Relaxed surfaces of Ba2Bi (I4/mmm)

Miller indices refer to the conventional cell with roughly a = 5.2 Å, c = 19.2 Å. A slab's termination, or an adsorbate's site, needn't be the most stable one. Unless it was free, the lattice is the bulk crystal's, which may come from another functional.

A (110) slab (16 Ba and 8 Bi atoms), relaxed in r2SCAN+rVV10:
24
Lattice="7.4467 0 0 -3.7233 9.5927 0 0 0 30.6934" pbc="T T F"
Ba 2.814 0 7.862
Bi 3.6 2.669 9.926
Ba -0.069 3.406 9.902
Ba 3.654 6.187 9.902
Bi -0.124 6.924 9.926
Ba 5.588 0 11.224
Ba 1.854 0 11.795
Bi -0.108 2.563 13.469
Ba 3.647 3.441 13.523
Ba -0.076 6.151 13.523
Bi 3.615 7.03 13.469
Ba 5.418 0 15.179
Ba 1.694 0 15.515
Bi 3.615 2.563 17.224
Ba -0.076 3.441 17.17
Ba 3.647 6.151 17.17
Bi -0.108 7.03 17.224
Ba 5.578 0 18.898
Ba 1.865 0 19.47
Bi -0.124 2.669 20.768
Ba 3.654 3.406 20.791
Ba -0.069 6.187 20.791
Bi 3.6 6.924 20.768
Ba 6.538 0 22.831

A (110) slab (16 Ba and 8 Bi atoms), relaxed in r2SCAN+rVV10 with the first 12 atoms held:
24
Lattice="7.4467 0 0 -3.7233 9.5927 0 0 0 28.8317" pbc="T T F"
Ba 1.862 0 11.623
Ba 5.585 0 11.623
Bi 0 2.578 13.485
Ba 3.723 3.445 13.485
Ba 0 6.147 13.485
Bi 3.723 7.014 13.485
Ba 1.862 0 15.347
Ba 5.585 0 15.347
Bi 3.723 2.578 17.208
Ba 0 3.445 17.208
Ba 3.723 6.147 17.208
Bi 0 7.014 17.208
Ba 1.979 0 7.818
Ba 5.468 0 7.818
Bi 3.723 2.534 9.766
Bi 0 7.059 9.766
Ba 0 3.49 9.927
Ba 3.723 6.103 9.927
Ba 1.802 0 19.361
Ba 5.645 0 19.361
Bi 0 2.726 20.66
Bi 3.723 6.867 20.66
Ba 3.723 3.477 20.77
Ba 0 6.115 20.77

A (001) slab (8 Ba and 4 Bi atoms), relaxed in r2SCAN+rVV10:
12
Lattice="5.2656 0 0 0 5.2656 0 0 0 32.2834" pbc="T T F"
Ba 0 0 7.963
Bi 2.633 2.633 8.755
Ba 2.633 0 11.327
Ba 0 2.633 11.327
Bi 2.633 2.633 13.929
Ba 0 0 14.792
Ba 2.633 2.633 17.491
Bi 0 0 18.354
Ba 2.633 0 20.957
Ba 0 2.633 20.957
Bi 0 0 23.528
Ba 2.633 2.633 24.321

A (101) slab (24 Ba and 12 Bi atoms), relaxed in r2SCAN+rVV10:
36
Lattice="5.2656 0 0 0 19.8948 0 0 0 31.0335" pbc="T T F"
Ba 2.633 19.161 7.523
Ba 0 3.13 9.042
Ba 2.633 13.267 9.164
Ba 2.633 8.797 9.604
Bi 0 6.477 9.975
Bi 2.633 16.6 9.964
Ba 0 19.002 10.404
Bi 0 11.699 10.921
Bi 2.633 1.667 10.972
Ba 2.633 5.173 12.131
Ba 0 15.133 12.228
Ba 0 8.608 12.762
Ba 2.633 18.441 13.01
Ba 2.633 11.817 13.784
Ba 0 1.892 13.863
Bi 0 5.338 14.883
Bi 2.633 15.274 14.969
Ba 2.633 7.821 15.497
Ba 0 17.841 15.537
Bi 0 10.387 16.065
Bi 2.633 0.428 16.15
Ba 2.633 3.875 17.171
Ba 0 13.844 17.249
Ba 0 7.22 18.023
Ba 2.633 17.053 18.271
Ba 2.633 10.528 18.806
Ba 0 0.594 18.902
Bi 0 4.099 20.061
Bi 2.633 13.962 20.112
Ba 2.633 6.659 20.629
Bi 0 9.061 21.07
Bi 2.633 19.185 21.059
Ba 0 16.864 21.429
Ba 0 12.394 21.87
Ba 2.633 2.636 21.992
Ba 0 6.501 23.51

A (112) slab (20 Ba and 10 Bi atoms), relaxed in r2SCAN+rVV10:
30
Lattice="7.4467 0 0 0 10.2899 0 0 0 31.2893" pbc="T T F"
Bi 0 1.02 8.153
Ba 3.723 1.862 8.381
Ba 1.889 8.372 8.479
Ba 5.558 8.372 8.479
Ba 0 4.287 9.359
Bi 3.723 5.219 9.498
Bi 3.723 9.97 11.327
Ba 0 0.48 11.718
Ba 1.878 6.923 12.129
Ba 5.569 6.923 12.129
Ba 3.723 3.034 12.692
Bi 0 3.85 12.995
Bi 0 8.647 14.846
Ba 3.723 9.449 15.151
Ba 1.862 5.574 15.645
Ba 5.585 5.574 15.645
Ba 0 1.7 16.138
Bi 3.723 2.502 16.443
Bi 3.723 7.299 18.294
Ba 0 8.115 18.597
Ba 1.845 4.226 19.16
Ba 5.601 4.226 19.16
Ba 3.723 0.379 19.571
Bi 0 1.179 19.962
Bi 0 5.93 21.791
Ba 3.723 6.862 21.931
Ba 1.834 2.777 22.81
Ba 5.612 2.777 22.81
Ba 0 9.287 22.908
Bi 3.723 10.129 23.137
